Relaxed crystal structures

Tl2Ti2O7 (Fd-3m), relaxed in r2SCAN:
{"group": "Fd-3m", "origin": 2, "cell": {"a": 10.135}, "sites": [["Tl", "16c", 0, 0, 0], ["Ti", "16d", 0.5, 0.5, 0.5], ["O", "8a", 0.125, 0.125, 0.125], ["O", "48f", 0.4231, 0.125, 0.125]]}

Tl2Ti2O7 (Pnma), relaxed in r2SCAN:
{"group": "Pnma", "cell": {"a": 7.219, "b": 7.176, "c": 10.098}, "sites": [["Tl", "4a", 0, 0, 0], ["Tl", "4c", 0.2439, 0.25, 0.2362], ["Ti", "4b", 0, 0, 0.5], ["Ti", "4c", 0.2764, 0.25, 0.7462], ["O", "4c", 0.0505, 0.25, 0.839], ["O", "4c", 0.4553, 0.25, 0.0603], ["O", "4c", 0.481, 0.25, 0.364], ["O", "8d", 0.1443, 0.5357, 0.3393], ["O", "8d", 0.233, 0.0623, 0.5961]]}

Tl2Ti2O7 (P212121), relaxed in r2SCAN:
{"group": "P2_12_12_1", "cell": {"a": 7.183, "b": 7.224, "c": 10.103}, "sites": [["Tl", "4a", 0.0223, 0.0076, 0.2394], ["Tl", "4a", 0.2424, 0.2436, 0.9984], ["Ti", "4a", 0.0095, 0.4737, 0.7535], ["Ti", "4a", 0.2418, 0.743, 0.9997], ["O", "4a", 0.0052, 0.7019, 0.6625], ["O", "4a", 0.0074, 0.7679, 0.3665], ["O", "4a", 0.0145, 0.2951, 0.4387], ["O", "4a", 0.1646, 0.5179, 0.912], ["O", "4a", 0.2024, 0.8973, 0.8468], ["O", "4a", 0.2068, 0.0191, 0.6052], ["O", "4a", 0.2263, 0.3974, 0.6658]]}

Tl2Ti2O7 (P21), relaxed in r2SCAN:
{"group": "P2_1", "cell": {"a": 7.53, "b": 5.296, "c": 13.244, "beta": 98.16}, "sites": [["Tl", "2a", 0.1299, 0, 0.0677], ["Tl", "2a", 0.2319, 0.4787, 0.4235], ["Tl", "2a", 0.2864, 0.9484, 0.6234], ["Tl", "2a", 0.3683, 0.4452, 0.9031], ["Ti", "2a", 0.0207, 0.4628, 0.6187], ["Ti", "2a", 0.0837, 0.9509, 0.8141], ["Ti", "2a", 0.4022, 0.4573, 0.1783], ["Ti", "2a", 0.4661, 0.9687, 0.3754], ["O", "2a", -0.0089, 0.1542, 0.6876], ["O", "2a", 0.0599, 0.7606, 0.5193], ["O", "2a", 0.0795, 0.207, 0.9194], ["O", "2a", 0.1156, 0.6688, 0.7208], ["O", "2a", 0.1545, 0.7128, 0.9205], ["O", "2a", 0.1661, 0.3524, 0.1769], ["O", "2a", 0.2239, 1.0651, 0.3856], ["O", "2a", 0.2701, 0.355, 0.5896], ["O", "2a", 0.322, 0.0717, 0.7975], ["O", "2a", 0.3649, 0.773, 0.1184], ["O", "2a", 0.4304, 0.273, 0.061], ["O", "2a", 0.4097, 0.6391, 0.3209], ["O", "2a", 0.4505, 0.7451, 0.5232], ["O", "2a", 0.498, 0.6581, 0.7317]]}

Tl2Ti2O7 (P43212), relaxed in r2SCAN:
{"group": "P4_32_12", "cell": {"a": 7.197, "c": 10.183}, "sites": [["Tl", "8b", 0.7817, 0.033, 0.8874], ["Ti", "8b", 0.7629, 0.4818, 0.3818], ["O", "8b", 0.7723, 0.7188, 0.3041], ["O", "8b", 0.979, 0.4033, 0.2898], ["O", "4a", 0.7687, 0.7687, 0], ["O", "4a", 0.0695, 0.0695, 0], ["O", "4a", 0.4756, 0.4756, 0]]}

Tl2Ti2O7 (P21/m), relaxed in r2SCAN:
{"group": "P2_1/m", "cell": {"a": 5.941, "b": 7.149, "c": 6.501, "beta": 108.22}, "sites": [["Tl", "2a", 0, 0, 0], ["Tl", "2e", 0.4855, 0.25, 0.984], ["Ti", "2d", 0.5, 0, 0.5], ["Ti", "2e", 0.9695, 0.25, 0.4918], ["O", "2e", 0.0871, 0.25, 0.8253], ["O", "2e", 0.6278, 0.25, 0.5025], ["O", "2e", 0.8669, 0.25, 0.1779], ["O", "4f", 0.1933, 0.067, 0.5022], ["O", "4f", 0.3879, 0.0023, 0.1712]]}

Tl2Ti2O7 (P21/c), relaxed in r2SCAN:
{"group": "P2_1/c", "cell": {"a": 6.479, "b": 7.238, "c": 11.88, "beta": 108.58}, "sites": [["Tl", "2a", 0, 0, 0], ["Tl", "2c", 0, 0, 0.5], ["Tl", "4e", 0.0178, 0.2443, 0.258], ["Ti", "4e", 0.4902, 0.7153, 0.9796], ["Ti", "4e", 0.4967, 0.0133, 0.7616], ["O", "4e", 0.1692, 0.4954, 0.1967], ["O", "4e", 0.1709, 0.5087, 0.6902], ["O", "4e", 0.1742, 0.2411, 0.4562], ["O", "4e", 0.179, 0.7485, 0.9324], ["O", "4e", 0.4926, 0.1043, 0.9009], ["O", "4e", 0.498, 0.2344, 0.185], ["O", "4e", 0.5043, 0.035, 0.4043]]}

Bi2Ir2O7 (Fd-3m), relaxed in SCAN:
{"group": "Fd-3m", "origin": 2, "cell": {"a": 10.322}, "sites": [["Bi", "16c", 0, 0, 0], ["Ir", "16d", 0.5, 0.5, 0.5], ["O", "8a", 0.125, 0.125, 0.125], ["O", "48f", 0.4202, 0.125, 0.125]]}

Bi2Ru2O7 (Fd-3m), relaxed in SCAN:
{"group": "Fd-3m", "origin": 2, "cell": {"a": 10.328}, "sites": [["Bi", "16c", 0, 0, 0], ["Ru", "16d", 0.5, 0.5, 0.5], ["O", "8a", 0.125, 0.125, 0.125], ["O", "48f", 0.4231, 0.125, 0.125]]}

Bi2Ir2O7 (Imma), relaxed in r2SCAN:
{"group": "Imma", "cell": {"a": 7.291, "b": 10.219, "c": 7.405}, "sites": [["Bi", "4a", 0, 0, 0], ["Bi", "4d", 0.25, 0.25, 0.75], ["Ir", "4c", 0.25, 0.25, 0.25], ["Ir", "4b", 0, 0, 0.5], ["O", "4e", 0, 0.25, 0.1382], ["O", "8h", 0, 0.3978, 0.731], ["O", "16j", 0.2108, 0.3808, 0.4445]]}

Bi2Ir2O7 (P21), relaxed in r2SCAN:
{"group": "P2_1", "cell": {"a": 7.707, "b": 5.497, "c": 13.283, "beta": 98.4}, "sites": [["Bi", "2a", 0.1423, 0, 0.0672], ["Bi", "2a", 0.2293, 0.4426, 0.4076], ["Bi", "2a", 0.2852, 0.925, 0.6352], ["Bi", "2a", 0.3636, 0.4398, 0.8958], ["Ir", "2a", 0.0279, 0.4496, 0.6086], ["Ir", "2a", 0.0686, 0.9529, 0.8132], ["Ir", "2a", 0.4113, 0.4533, 0.1827], ["Ir", "2a", 0.4734, 0.9472, 0.3894], ["O", "2a", 1.0213, 0.1351, 0.6814], ["O", "2a", 0.0539, 0.7534, 0.523], ["O", "2a", 0.073, 0.2273, 0.9097], ["O", "2a", 0.1278, 0.6628, 0.7256], ["O", "2a", 0.1235, 0.7561, 0.9329], ["O", "2a", 0.1756, 0.3486, 0.2013], ["O", "2a", 0.22, 0.0509, 0.3802], ["O", "2a", 0.2706, 0.3511, 0.5835], ["O", "2a", 0.3279, 0.0607, 0.8127], ["O", "2a", 0.3727, 0.7536, 0.1027], ["O", "2a", 0.4001, 0.2593, 0.0552], ["O", "2a", 0.4317, 0.6273, 0.317], ["O", "2a", 0.4645, 0.7569, 0.5253], ["O", "2a", 0.4855, 0.6576, 0.7305]]}
